Relaxed structures from a DFT study of N on O's site next to interstitial H in HfO2 (P21/c)

They can include metastable forms and reference structures, such as a clean host or a free molecule. Learned potentials proposed many of the starting structures, and made any amorphous part.

A periodic cell (HHf48NO95, charge +2), relaxed in HSE06:
145
Lattice="-4.2463 10.3485 -5.2284 4.2463 10.3485 5.2284 11.134 -5.1742 -5.2284" pbc="T T T"
Hf 7.721 7.615 -9.05
O 6.38 6.413 -7.938
O 6.634 3.862 -7.749
O 6.736 9.056 -7.716
O 3.45 6.846 -7.064
O 8.516 1.712 -7.047
Hf 5.057 2.751 -6.766
Hf -0.007 7.989 -6.749
Hf 5.115 7.977 -6.745
Hf 7.327 0.21 -6.319
Hf 7.218 5.214 -6.333
Hf 2.218 5.386 -6.321
Hf 2.208 10.562 -6.319
Hf 7.355 10.596 -6.323
N 8.438 6.982 -6.076
O 9.044 -0.872 -6.024
O 3.935 4.279 -6.006
O 9.039 4.328 -6.042
H 7.882 7.829 -6.006
O -1.204 9.476 -5.994
O 3.929 9.456 -6.027
O 9.11 9.541 -6.047
O 10.885 -3.83 -5.362
O 10.903 1.33 -5.352
O 5.762 11.693 -5.353
O 5.761 1.333 -5.336
O 0.655 6.507 -5.348
O 5.799 6.477 -5.293
O 10.971 6.499 -5.331
O 0.639 11.674 -5.329
O 10.912 11.687 -5.335
O 6.246 3.849 -5.093
O 1.121 9.026 -5.112
O 6.251 9.027 -5.124
O 8.321 6.382 -4.751
O 8.089 0.904 -4.438
O 2.96 6.065 -4.434
O 2.964 11.239 -4.447
O 8.08 11.246 -4.446
O -2.205 11.229 -4.344
Hf 9.892 4.932 -4.161
Hf 9.787 15.289 -4.161
Hf 9.776 -0.189 -4.149
Hf 4.636 4.959 -4.115
Hf -0.461 10.146 -4.126
Hf 4.656 10.147 -4.148
Hf 9.784 10.149 -4.139
Hf 6.889 2.368 -3.681
Hf 12.047 2.358 -3.7
Hf 12.054 7.538 -3.691
Hf 1.771 7.561 -3.707
Hf 1.785 12.725 -3.703
Hf 6.873 12.722 -3.716
Hf 12.031 12.705 -3.709
Hf 6.826 7.614 -3.643
O 8.651 -1.717 -3.399
O 3.465 3.476 -3.376
O 8.564 3.587 -3.412
O -1.648 8.643 -3.405
O 3.493 8.644 -3.399
O 8.568 8.688 -3.393
O 3.482 13.833 -3.399
O 8.585 13.818 -3.412
O -1.682 13.71 -3.279
O 5.328 1.251 -2.718
O 10.454 1.252 -2.735
O 0.202 6.447 -2.734
O 5.312 6.433 -2.7
O 10.465 6.411 -2.748
O 0.185 11.628 -2.7
O 5.318 11.59 -2.73
O 10.448 11.59 -2.726
O 5.351 16.786 -2.73
O 5.82 -1.262 -2.499
O 0.679 3.928 -2.503
O 5.786 3.913 -2.489
O 10.937 3.907 -2.519
O 0.676 9.103 -2.502
O 5.811 9.069 -2.499
O 10.918 9.073 -2.501
O 0.703 14.289 -2.499
O 5.807 14.262 -2.503
O 7.712 6.752 -1.965
O 2.512 1.693 -1.8
O 7.663 1.7 -1.842
O 12.767 1.734 -1.818
O 2.517 6.872 -1.81
O 12.773 6.881 -1.822
O 7.632 12.021 -1.84
O 2.524 12.058 -1.825
O 2.538 17.228 -1.828
Hf -0.908 2.81 -1.555
Hf 4.22 2.79 -1.509
Hf 9.353 2.821 -1.533
Hf -0.902 7.967 -1.547
Hf 4.216 7.957 -1.504
Hf 9.362 7.966 -1.546
Hf 4.24 13.154 -1.523
Hf -0.754 13.187 -1.443
Hf 1.331 0.202 -1.075
Hf 1.334 5.393 -1.096
Hf 6.451 5.37 -1.077
Hf 11.589 5.388 -1.089
Hf 1.372 10.56 -1.095
Hf 6.451 10.551 -1.071
Hf 1.363 15.765 -1.082
O 8.148 4.26 -0.764
O 13.305 4.295 -0.796
O 8.145 9.408 -0.774
O 3.057 9.461 -0.791
O 3.056 14.642 -0.791
O 3.006 4.241 -0.729
O 4.867 6.474 -0.092
O 10.027 6.508 -0.124
O 4.891 11.671 -0.112
O 5.35 3.84 0.128
O 0.216 3.852 0.088
O 10.487 3.856 0.1
O 0.233 9.012 0.112
O 5.366 9.001 0.114
O 10.495 9.022 0.114
O 0.263 14.198 0.125
O 5.377 14.187 0.112
O 0.235 19.371 0.12
O 2.06 6.005 0.826
O 7.235 6.103 0.751
O 12.356 6.068 0.785
O 2.101 11.215 0.805
O 7.218 11.24 0.783
O 2.098 16.41 0.793
Hf 3.772 4.93 1.121
Hf 8.92 4.966 1.086
Hf 3.804 10.131 1.098
Hf 8.916 10.12 1.09
Hf 3.812 15.313 1.08
Hf 6.02 7.544 1.531
Hf 11.156 7.547 1.522
Hf 6.015 12.713 1.533
O 2.621 8.624 1.808
O 7.723 8.662 1.848
O 2.613 13.822 1.812
O 4.449 6.43 2.508
O 4.45 11.606 2.502
O 4.93 9.096 2.739
Hf 3.364 7.972 3.7

A periodic cell (HHf48NO95), relaxed in HSE06:
145
Lattice="-4.2463 10.3485 -5.2284 4.2463 10.3485 5.2284 11.134 -5.1742 -5.2284" pbc="T T T"
Hf 7.779 7.547 -8.933
O 6.203 6.432 -7.961
O 6.684 3.924 -7.733
O 6.685 9.096 -7.733
O 8.519 1.718 -7.044
O 3.392 6.894 -7.036
O 8.515 6.888 -7.047
Hf 5.115 2.804 -6.76
Hf -0.01 7.976 -6.753
Hf 5.113 7.978 -6.758
Hf 7.339 0.224 -6.31
Hf 2.215 5.391 -6.314
Hf 7.337 5.391 -6.319
Hf 2.217 10.566 -6.311
Hf 7.336 10.563 -6.316
O 9.065 -0.856 -6.034
O 3.932 4.301 -6.032
O 9.053 4.299 -6.029
O -1.194 9.471 -6.026
O 3.935 9.481 -6.03
O 9.052 9.476 -6.028
O 10.864 6.517 -5.354
O 10.892 -3.844 -5.343
O 5.768 1.336 -5.341
O 10.899 1.325 -5.344
O 0.643 6.504 -5.339
O 5.766 6.508 -5.347
O 0.646 11.679 -5.341
O 5.766 11.684 -5.342
O 10.893 11.685 -5.344
O 6.247 3.844 -5.115
O 1.121 9.017 -5.113
O 6.246 9.018 -5.12
O 8.084 0.88 -4.425
O 2.955 6.041 -4.427
O 8.076 6.049 -4.43
O -2.17 11.224 -4.431
O 2.952 11.219 -4.413
O 8.075 11.226 -4.43
Hf 9.796 4.969 -4.151
Hf 9.8 -0.215 -4.146
Hf 4.675 4.959 -4.144
Hf -0.451 10.133 -4.141
Hf 4.674 10.133 -4.141
Hf 9.789 10.146 -4.142
Hf 9.799 15.31 -4.146
Hf 6.903 2.377 -3.698
Hf 12.032 2.355 -3.707
Hf 1.774 7.544 -3.7
Hf 6.9 7.549 -3.705
Hf 11.993 7.592 -3.688
Hf 1.77 12.721 -3.692
Hf 6.897 12.724 -3.701
Hf 12.026 12.725 -3.703
O 8.617 -1.713 -3.418
O 3.496 3.461 -3.413
O 8.621 3.469 -3.411
O -1.639 8.64 -3.413
O 3.499 8.623 -3.427
O 8.616 8.638 -3.415
O -1.637 13.807 -3.418
O 3.492 13.805 -3.404
O 8.619 13.807 -3.423
O 5.334 1.257 -2.728
O 10.455 1.259 -2.73
O 0.199 6.426 -2.728
O 5.333 6.426 -2.734
O 10.439 6.44 -2.724
O 0.203 11.603 -2.733
O 5.326 11.606 -2.724
O 10.452 11.616 -2.731
O 5.328 16.777 -2.723
O 5.808 -1.253 -2.495
O 0.677 3.915 -2.504
O 5.81 3.918 -2.499
O 10.951 3.934 -2.509
O 0.678 9.081 -2.502
O 5.81 9.095 -2.512
O 10.912 9.116 -2.489
O 0.679 14.264 -2.497
O 5.808 14.267 -2.5
O 2.528 1.709 -1.813
O 7.647 1.718 -1.809
O 12.767 1.714 -1.812
O 2.518 6.881 -1.815
O 7.638 6.891 -1.812
O 12.722 6.947 -1.758
O 2.507 12.074 -1.772
O 7.644 12.063 -1.817
O 2.523 17.231 -1.814
Hf -0.905 2.798 -1.528
Hf 4.24 2.8 -1.525
Hf 9.366 2.807 -1.532
Hf -0.894 7.974 -1.528
Hf 4.241 7.967 -1.537
Hf 9.354 7.979 -1.522
Hf -0.899 13.149 -1.528
Hf 4.237 13.152 -1.521
Hf 1.337 0.216 -1.083
Hf 1.334 5.382 -1.091
Hf 6.464 5.386 -1.088
Hf 11.578 5.405 -1.072
Hf 1.346 10.553 -1.091
Hf 6.466 10.561 -1.094
Hf 1.332 15.739 -1.086
O 3.054 4.295 -0.801
O 8.181 4.299 -0.797
O 13.308 4.318 -0.82
O 3.087 9.476 -0.826
O 8.183 9.483 -0.802
O 3.053 14.653 -0.799
O 4.889 6.494 -0.115
O 10.005 6.51 -0.104
O 4.885 11.67 -0.106
O 0.235 3.838 0.109
O 5.37 3.837 0.119
O 10.493 3.846 0.112
O 0.232 9.004 0.11
O 5.409 8.992 0.094
O 10.492 9.021 0.12
O 0.232 14.208 0.115
O 5.365 14.186 0.113
O 0.236 19.368 0.109
O 2.072 6.032 0.8
O 7.206 6.04 0.801
O 12.318 6.038 0.818
O 7.201 11.222 0.799
O 2.075 16.4 0.8
N 2.009 11.11 0.92
Hf 3.796 4.954 1.086
Hf 8.921 4.956 1.092
Hf 3.866 10.114 1.083
Hf 8.921 10.136 1.089
Hf 3.792 15.307 1.087
Hf 6.031 7.533 1.528
Hf 11.143 7.55 1.532
H 1.547 10.388 1.475
Hf 6.026 12.723 1.535
O 2.642 8.595 1.794
O 7.745 8.632 1.814
O 2.605 13.806 1.808
O 4.454 6.423 2.502
O 4.467 11.598 2.511
O 4.941 9.084 2.725
Hf 3.351 7.976 3.695

A periodic cell (HHf48NO95, charge -2), relaxed in HSE06:
145
Lattice="-4.2463 10.3485 -5.2284 4.2463 10.3485 5.2284 11.134 -5.1742 -5.2284" pbc="T T T"
Hf 7.799 7.559 -8.921
O 6.23 6.429 -7.955
O 6.7 9.095 -7.786
O 6.688 3.909 -7.72
O 8.531 1.688 -7.05
O 3.407 6.872 -7.039
O 8.523 6.904 -7.013
Hf 5.125 2.784 -6.766
Hf -0.007 7.983 -6.743
Hf 5.157 8.001 -6.718
Hf 7.325 0.202 -6.336
Hf 2.232 5.389 -6.315
Hf 7.339 5.396 -6.307
Hf 7.297 10.536 -6.301
Hf 2.218 10.576 -6.296
O 9.143 9.658 -6.187
O 9.042 -0.895 -6.031
O 3.928 4.262 -6.015
O 9.051 4.29 -6.02
O 3.868 9.442 -6.024
O -1.201 9.471 -6.01
O 5.744 6.439 -5.357
O 10.981 6.417 -5.367
O 10.927 11.695 -5.35
O 10.897 -3.84 -5.347
O 5.766 1.317 -5.347
O 10.893 1.314 -5.348
O 0.667 6.507 -5.342
O 0.623 11.682 -5.335
O 5.75 11.725 -5.34
O 6.255 3.822 -5.111
O 1.107 9.02 -5.099
N 6.25 9.017 -5.142
H 9.743 8.071 -4.712
O 8.085 0.883 -4.453
O 8.111 11.247 -4.464
O 2.967 6.041 -4.425
O 8.088 6.078 -4.428
O -2.177 11.212 -4.414
O 2.956 11.243 -4.445
Hf 9.8 -0.221 -4.153
Hf 9.768 9.996 -4.219
Hf 4.709 10.098 -4.162
Hf 4.69 4.956 -4.142
Hf 9.8 4.967 -4.147
Hf -0.457 10.132 -4.122
Hf 9.81 15.316 -4.135
Hf 6.91 2.365 -3.703
Hf 12.03 2.368 -3.689
Hf 1.781 7.541 -3.699
Hf 6.873 7.595 -3.714
Hf 11.984 7.559 -3.738
Hf 1.77 12.717 -3.691
Hf 6.922 12.698 -3.72
Hf 12.015 12.692 -3.708
O 8.607 -1.684 -3.395
O 3.489 3.469 -3.394
O 8.612 3.473 -3.413
O -1.646 8.642 -3.395
O 3.471 8.639 -3.397
O -1.619 13.784 -3.41
O 3.499 13.812 -3.413
O 8.621 13.824 -3.409
O 8.416 8.839 -3.202
O 5.332 1.271 -2.721
O 10.435 1.253 -2.733
O 0.204 6.422 -2.729
O 5.321 6.435 -2.729
O 10.43 6.433 -2.732
O 0.22 11.592 -2.72
O 5.357 11.6 -2.734
O 10.47 11.562 -2.741
O 5.332 16.783 -2.725
O 5.8 -1.25 -2.492
O 0.682 3.915 -2.501
O 5.81 3.923 -2.496
O 10.925 3.935 -2.504
O 10.913 9.049 -2.518
O 0.679 9.074 -2.493
O 0.69 14.267 -2.509
O 5.821 14.269 -2.502
O 5.756 9.087 -2.449
O 2.52 1.707 -1.804
O 7.654 1.708 -1.826
O 12.724 1.791 -1.804
O 2.514 6.87 -1.811
O 7.651 6.861 -1.794
O 12.764 6.883 -1.844
O 7.667 12.03 -1.83
O 2.546 12.052 -1.821
O 2.538 17.253 -1.823
Hf -0.903 2.797 -1.545
Hf 4.236 2.806 -1.519
Hf 9.367 2.813 -1.525
Hf -0.896 7.97 -1.525
Hf 4.231 7.965 -1.514
Hf 9.326 7.991 -1.512
Hf 4.256 13.15 -1.538
Hf -0.901 13.159 -1.416
Hf 1.33 0.211 -1.075
Hf 1.33 5.38 -1.083
Hf 6.463 5.395 -1.084
Hf 11.585 5.405 -1.09
Hf 1.366 10.55 -1.101
Hf 6.467 10.556 -1.083
Hf 1.349 15.743 -1.106
O 3.047 4.292 -0.784
O 8.175 4.29 -0.785
O 13.312 4.324 -0.796
O 3.06 9.451 -0.776
O 3.111 14.679 -0.831
O 8.142 9.437 -0.697
O 4.893 6.499 -0.109
O 10.021 6.508 -0.102
O 4.903 11.672 -0.119
O 0.237 3.836 0.095
O 5.366 3.839 0.116
O 10.507 3.861 0.115
O 0.236 8.991 0.115
O 5.369 9.017 0.142
O 10.492 9.022 0.118
O 5.384 14.181 0.12
O 0.464 14.264 0.07
O 0.234 19.373 0.131
O 2.071 6.038 0.814
O 7.21 6.055 0.809
O 12.347 6.074 0.791
O 2.105 11.237 0.797
O 7.217 11.247 0.805
O 2.127 16.437 0.779
Hf 3.79 4.936 1.113
Hf 8.931 4.959 1.093
Hf 3.793 10.134 1.099
Hf 8.922 10.133 1.11
Hf 3.796 15.302 1.075
Hf 6.023 7.55 1.537
Hf 11.163 7.551 1.547
Hf 6.027 12.722 1.532
O 2.615 8.635 1.811
O 7.727 8.66 1.85
O 2.61 13.816 1.808
O 4.45 6.436 2.496
O 4.457 11.606 2.502
O 4.919 9.094 2.748
Hf 3.332 7.967 3.715

A periodic cell (HHf48NO95, charge +2), relaxed in DD-r2SCAN (22% exact exchange):
145
Lattice="-4.2408 10.328 -5.2028 4.2408 10.328 5.2028 11.0645 -5.164 -5.2028" pbc="T T T"
Hf 7.656 7.602 -9.005
O 6.312 6.404 -7.895
O 6.586 3.859 -7.719
O 6.687 9.042 -7.683
O 8.438 1.732 -6.996
O 3.396 6.855 -7.013
Hf 5.016 2.746 -6.733
Hf -0.025 7.972 -6.717
Hf 5.072 7.958 -6.713
Hf 7.272 0.209 -6.29
Hf 7.167 5.207 -6.308
Hf 2.186 5.374 -6.292
Hf 2.178 10.54 -6.29
Hf 7.299 10.574 -6.294
O 8.997 -0.848 -6.015
O 3.913 4.292 -5.996
O 8.991 4.339 -6.034
N 8.373 6.981 -6.044
H 7.822 7.825 -5.961
O -1.203 9.479 -5.983
O 3.906 9.458 -6.016
O 9.058 9.536 -6.034
O 10.809 -3.821 -5.33
O 5.71 1.334 -5.307
O 10.827 1.331 -5.322
O 0.629 6.498 -5.318
O 5.749 6.467 -5.266
O 10.898 6.491 -5.303
O 0.615 11.654 -5.3
O 5.711 11.673 -5.323
O 10.835 11.667 -5.306
O 6.208 3.842 -5.076
O 1.107 9.008 -5.093
O 6.211 9.009 -5.104
O 8.259 6.361 -4.724
O 8.024 0.886 -4.401
O 2.917 6.034 -4.395
O 2.923 11.198 -4.408
O 8.015 11.206 -4.41
O -2.221 11.19 -4.305
Hf 9.718 -0.185 -4.13
Hf 9.834 4.929 -4.144
Hf 4.603 4.953 -4.096
Hf -0.47 10.131 -4.106
Hf 4.624 10.131 -4.128
Hf 9.726 10.133 -4.12
Hf 9.729 15.264 -4.141
Hf 6.842 2.368 -3.666
Hf 11.975 2.358 -3.685
Hf 11.983 7.528 -3.675
Hf 1.75 7.551 -3.69
Hf 1.765 12.704 -3.687
Hf 6.828 12.701 -3.699
Hf 11.959 12.684 -3.693
Hf 6.782 7.6 -3.629
O 8.613 -1.732 -3.403
O 3.453 3.449 -3.379
O 8.519 3.572 -3.411
O -1.635 8.605 -3.409
O 3.48 8.608 -3.401
O 8.528 8.656 -3.393
O 3.469 13.788 -3.399
O 8.547 13.773 -3.415
O -1.675 13.672 -3.277
O 5.287 1.248 -2.702
O 10.387 1.25 -2.719
O 0.186 6.433 -2.717
O 5.273 6.42 -2.684
O 10.399 6.399 -2.732
O 0.172 11.604 -2.685
O 5.277 11.568 -2.712
O 10.382 11.567 -2.709
O 5.309 16.753 -2.712
O 5.79 -1.256 -2.493
O 0.675 3.924 -2.497
O 5.756 3.909 -2.482
O 10.882 3.903 -2.513
O 0.672 9.088 -2.495
O 5.78 9.056 -2.491
O 10.864 9.059 -2.496
O 5.778 14.238 -2.497
O 0.697 14.262 -2.492
O 7.659 6.751 -1.944
O 2.479 1.712 -1.773
O 7.607 1.716 -1.819
O 12.684 1.753 -1.793
O 2.484 6.881 -1.783
O 12.689 6.891 -1.796
O 7.575 12.018 -1.815
O 2.491 12.058 -1.797
O 2.504 17.217 -1.8
Hf -0.906 2.802 -1.547
Hf 4.196 2.782 -1.503
Hf 9.305 2.814 -1.526
Hf -0.9 7.95 -1.541
Hf 4.192 7.941 -1.496
Hf 9.314 7.949 -1.54
Hf 4.217 13.127 -1.516
Hf -0.753 13.159 -1.44
Hf 1.318 0.2 -1.071
Hf 1.321 5.381 -1.092
Hf 6.413 5.357 -1.071
Hf 11.527 5.376 -1.086
Hf 1.361 10.537 -1.092
Hf 6.414 10.529 -1.067
Hf 1.35 15.731 -1.077
O 8.117 4.268 -0.774
O 13.252 4.309 -0.812
O 8.114 9.407 -0.786
O 3.056 9.467 -0.807
O 3.053 14.636 -0.806
O 3.003 4.255 -0.744
O 4.836 6.464 -0.088
O 9.971 6.498 -0.12
O 4.86 11.651 -0.107
O 0.221 3.844 0.081
O 5.329 3.831 0.123
O 10.443 3.847 0.094
O 0.238 8.995 0.103
O 5.346 8.981 0.109
O 10.45 9.004 0.107
O 0.268 14.17 0.118
O 5.357 14.158 0.106
O 0.24 19.331 0.113
O 2.035 5.974 0.839
O 12.282 6.037 0.797
O 7.188 6.075 0.764
O 2.076 11.171 0.821
O 7.171 11.2 0.796
O 2.074 16.356 0.808
Hf 3.757 4.925 1.115
Hf 8.882 4.961 1.08
Hf 3.79 10.115 1.092
Hf 8.877 10.104 1.084
Hf 3.798 15.287 1.074
Hf 5.992 7.534 1.524
Hf 11.103 7.537 1.513
Hf 5.988 12.692 1.525
O 2.629 8.585 1.778
O 7.703 8.628 1.823
O 2.622 13.773 1.784
O 4.428 6.416 2.499
O 4.428 11.582 2.494
O 4.919 9.081 2.72
Hf 3.359 7.954 3.681

A periodic cell (HHf48NO95), relaxed in DD-r2SCAN (22% exact exchange):
145
Lattice="-4.2408 10.328 -5.2028 4.2408 10.328 5.2028 11.0645 -5.164 -5.2028" pbc="T T T"
Hf 7.713 7.534 -8.888
O 6.143 6.416 -7.915
O 6.634 3.917 -7.699
O 6.635 9.079 -7.699
O 8.441 1.735 -6.99
O 3.34 6.901 -6.982
O 8.438 6.895 -6.993
Hf 5.071 2.794 -6.725
Hf -0.028 7.957 -6.718
Hf 5.069 7.958 -6.724
Hf 7.283 0.219 -6.279
Hf 2.184 5.376 -6.282
Hf 7.281 5.376 -6.287
Hf 2.186 10.541 -6.28
Hf 7.279 10.537 -6.285
O 9.017 -0.834 -6.023
O 3.91 4.313 -6.02
O 9.005 4.311 -6.018
O -1.191 9.473 -6.014
O 3.912 9.482 -6.018
O 9.004 9.477 -6.016
O 10.816 -3.835 -5.311
O 5.717 1.335 -5.308
O 10.823 1.324 -5.312
O 0.617 6.493 -5.307
O 5.715 6.496 -5.314
O 10.789 6.506 -5.32
O 0.62 11.657 -5.308
O 5.715 11.662 -5.31
O 10.817 11.663 -5.312
O 6.207 3.834 -5.095
O 1.107 8.996 -5.092
O 6.207 8.997 -5.099
O 8.017 0.856 -4.384
O 2.912 6.008 -4.386
O 8.008 6.015 -4.389
O -2.188 11.18 -4.389
O 2.91 11.175 -4.372
O 8.007 11.181 -4.388
Hf 9.741 -0.212 -4.125
Hf 4.641 4.952 -4.122
Hf 9.736 4.961 -4.129
Hf -0.46 10.115 -4.118
Hf 4.64 10.115 -4.119
Hf 9.73 10.128 -4.12
Hf 9.74 15.282 -4.124
Hf 6.856 2.374 -3.679
Hf 11.96 2.352 -3.688
Hf 1.753 7.531 -3.681
Hf 6.854 7.537 -3.686
Hf 11.922 7.578 -3.67
Hf 1.749 12.699 -3.673
Hf 6.851 12.702 -3.682
Hf 11.954 12.702 -3.685
O 8.579 -1.732 -3.419
O 3.483 3.432 -3.414
O 8.583 3.44 -3.412
O -1.626 8.601 -3.414
O 3.486 8.584 -3.427
O 8.578 8.599 -3.416
O -1.624 13.758 -3.419
O 3.478 13.756 -3.405
O 8.581 13.758 -3.424
O 5.293 1.251 -2.708
O 10.389 1.253 -2.711
O 0.184 6.411 -2.708
O 5.292 6.411 -2.713
O 10.374 6.423 -2.704
O 0.188 11.577 -2.712
O 5.285 11.58 -2.705
O 10.386 11.589 -2.711
O 5.287 16.741 -2.704
O 5.778 -1.25 -2.487
O 0.671 3.909 -2.496
O 5.78 3.912 -2.491
O 10.896 3.926 -2.502
O 0.673 9.065 -2.493
O 5.78 9.079 -2.503
O 10.857 9.099 -2.482
O 0.674 14.237 -2.489
O 5.778 14.24 -2.492
O 2.495 1.726 -1.784
O 7.589 1.734 -1.781
O 12.684 1.731 -1.784
O 2.484 6.889 -1.785
O 7.58 6.897 -1.783
O 7.586 12.059 -1.789
O 2.489 17.218 -1.785
O 12.64 6.953 -1.73
O 2.474 12.07 -1.744
Hf -0.904 2.788 -1.519
Hf 4.215 2.791 -1.516
Hf 9.317 2.798 -1.523
Hf 4.216 7.948 -1.527
Hf -0.893 7.954 -1.519
Hf 9.305 7.959 -1.513
Hf -0.898 13.119 -1.519
Hf 4.212 13.122 -1.512
Hf 1.326 0.212 -1.077
Hf 1.322 5.367 -1.085
Hf 6.426 5.372 -1.082
Hf 11.516 5.391 -1.067
Hf 1.335 10.528 -1.084
Hf 6.43 10.537 -1.088
Hf 1.32 15.704 -1.08
O 3.051 4.307 -0.815
O 8.153 4.31 -0.81
O 13.254 4.33 -0.834
O 3.083 9.479 -0.839
O 8.155 9.484 -0.815
O 3.05 14.644 -0.813
O 4.858 6.483 -0.108
O 9.949 6.499 -0.097
O 4.855 11.649 -0.1
O 0.24 3.827 0.104
O 5.35 3.826 0.113
O 10.447 3.835 0.107
O 0.236 8.982 0.105
O 5.386 8.972 0.09
O 10.446 9 0.115
O 0.236 14.177 0.11
O 5.345 14.155 0.108
O 0.241 19.326 0.104
O 2.049 5.997 0.816
O 7.157 6.006 0.817
O 12.245 6.004 0.832
O 7.152 11.177 0.815
O 2.051 16.345 0.817
N 1.989 11.071 0.934
Hf 3.781 4.947 1.083
Hf 8.881 4.948 1.088
Hf 3.849 10.097 1.08
Hf 8.881 10.118 1.086
Hf 3.777 15.28 1.083
Hf 6.004 7.521 1.521
Hf 11.091 7.537 1.525
H 1.528 10.353 1.485
Hf 5.999 12.7 1.528
O 2.648 8.556 1.767
O 7.726 8.593 1.788
O 2.612 13.756 1.781
O 4.432 6.408 2.496
O 4.446 11.573 2.505
O 4.93 9.068 2.708
Hf 3.346 7.956 3.678

A periodic cell (HHf48NO95, charge -2), relaxed in DD-r2SCAN (22% exact exchange):
145
Lattice="-4.2408 10.328 -5.2028 4.2408 10.328 5.2028 11.0645 -5.164 -5.2028" pbc="T T T"
Hf 7.73 7.547 -8.885
O 6.165 6.416 -7.916
O 6.647 9.082 -7.76
O 6.636 3.904 -7.692
O 8.449 1.708 -7.002
O 3.355 6.879 -6.992
O 8.442 6.91 -6.972
Hf 5.079 2.775 -6.738
Hf -0.027 7.964 -6.712
Hf 5.112 7.983 -6.691
Hf 7.265 0.199 -6.312
Hf 2.2 5.376 -6.288
Hf 7.28 5.384 -6.282
Hf 7.244 10.518 -6.284
Hf 2.184 10.554 -6.269
O 9.099 9.674 -6.199
O 8.992 -0.87 -6.026
O 3.9 4.271 -6.006
O 9.002 4.305 -6.013
O 3.843 9.445 -6.018
O -1.2 9.475 -6.002
O 10.82 -3.828 -5.319
O 5.712 1.317 -5.32
O 10.815 1.318 -5.322
O 5.692 6.43 -5.331
O 10.907 6.414 -5.334
O 0.639 6.496 -5.314
O 0.595 11.663 -5.306
O 5.698 11.704 -5.315
O 10.849 11.673 -5.322
O 6.213 3.815 -5.096
O 1.091 9.001 -5.083
N 6.212 9 -5.125
H 9.62 8.066 -4.745
O 8.016 0.864 -4.419
O 2.924 6.011 -4.389
O 8.021 6.052 -4.395
O -2.198 11.168 -4.379
O 2.913 11.203 -4.41
O 8.049 11.216 -4.442
Hf 9.7 9.981 -4.212
Hf 9.737 -0.215 -4.138
Hf 4.654 4.951 -4.125
Hf 9.739 4.966 -4.132
Hf -0.468 10.118 -4.105
Hf 4.674 10.084 -4.146
Hf 9.748 15.29 -4.119
Hf 6.861 2.365 -3.69
Hf 11.956 2.371 -3.678
Hf 1.757 7.532 -3.685
Hf 11.925 7.545 -3.72
Hf 6.826 7.586 -3.698
Hf 1.745 12.697 -3.676
Hf 6.872 12.678 -3.709
Hf 11.94 12.67 -3.695
O 8.566 -1.699 -3.402
O 3.473 3.444 -3.397
O 8.571 3.45 -3.419
O -1.637 8.605 -3.402
O 3.453 8.606 -3.401
O -1.61 13.735 -3.424
O 3.482 13.767 -3.416
O 8.579 13.78 -3.413
O 8.365 8.825 -3.185
O 5.289 1.269 -2.705
O 10.367 1.251 -2.722
O 0.186 6.41 -2.715
O 5.279 6.423 -2.715
O 10.363 6.427 -2.72
O 10.399 11.537 -2.729
O 0.199 11.57 -2.703
O 5.314 11.577 -2.722
O 5.289 16.748 -2.709
O 5.769 -1.244 -2.488
O 0.677 3.913 -2.498
O 5.779 3.919 -2.493
O 10.867 3.935 -2.503
O 10.854 9.033 -2.519
O 0.671 9.061 -2.49
O 0.683 14.244 -2.505
O 5.79 14.243 -2.5
O 5.722 9.072 -2.444
O 2.485 1.727 -1.779
O 7.596 1.725 -1.806
O 12.634 1.819 -1.783
O 2.478 6.881 -1.788
O 7.593 6.866 -1.771
O 12.683 6.891 -1.818
O 2.511 12.048 -1.797
O 7.611 12.021 -1.813
O 2.501 17.239 -1.796
Hf -0.9 2.791 -1.539
Hf 4.209 2.8 -1.513
Hf 9.316 2.806 -1.523
Hf 4.204 7.949 -1.509
Hf -0.899 7.953 -1.523
Hf 9.276 7.977 -1.505
Hf 4.229 13.12 -1.535
Hf -0.907 13.133 -1.418
Hf 1.317 0.208 -1.074
Hf 1.317 5.37 -1.082
Hf 6.423 5.383 -1.082
Hf 11.521 5.393 -1.089
Hf 1.349 10.527 -1.097
Hf 6.429 10.531 -1.082
Hf 1.334 15.708 -1.103
O 3.043 4.31 -0.803
O 8.143 4.301 -0.801
O 13.256 4.339 -0.816
O 3.055 9.455 -0.793
O 3.101 14.667 -0.846
O 8.108 9.436 -0.703
O 4.859 6.489 -0.106
O 9.962 6.499 -0.1
O 4.871 11.651 -0.118
O 0.239 3.829 0.083
O 5.343 3.831 0.107
O 10.46 3.853 0.104
O 0.24 8.977 0.104
O 5.348 8.996 0.133
O 10.447 9.004 0.109
O 0.452 14.225 0.067
O 5.361 14.151 0.108
O 0.236 19.333 0.12
O 2.045 6.009 0.825
O 7.161 6.024 0.82
O 12.272 6.043 0.801
O 2.085 11.194 0.81
O 7.167 11.207 0.817
O 2.101 16.383 0.791
Hf 3.772 4.932 1.105
Hf 8.889 4.953 1.084
Hf 3.781 10.116 1.09
Hf 8.88 10.117 1.105
Hf 3.782 15.278 1.066
Hf 5.994 7.538 1.528
Hf 11.108 7.541 1.535
Hf 5.999 12.702 1.521
O 2.622 8.598 1.779
O 7.706 8.622 1.823
O 2.619 13.768 1.778
O 4.426 6.424 2.487
O 4.435 11.583 2.491
O 4.907 9.079 2.726
Hf 3.325 7.948 3.693
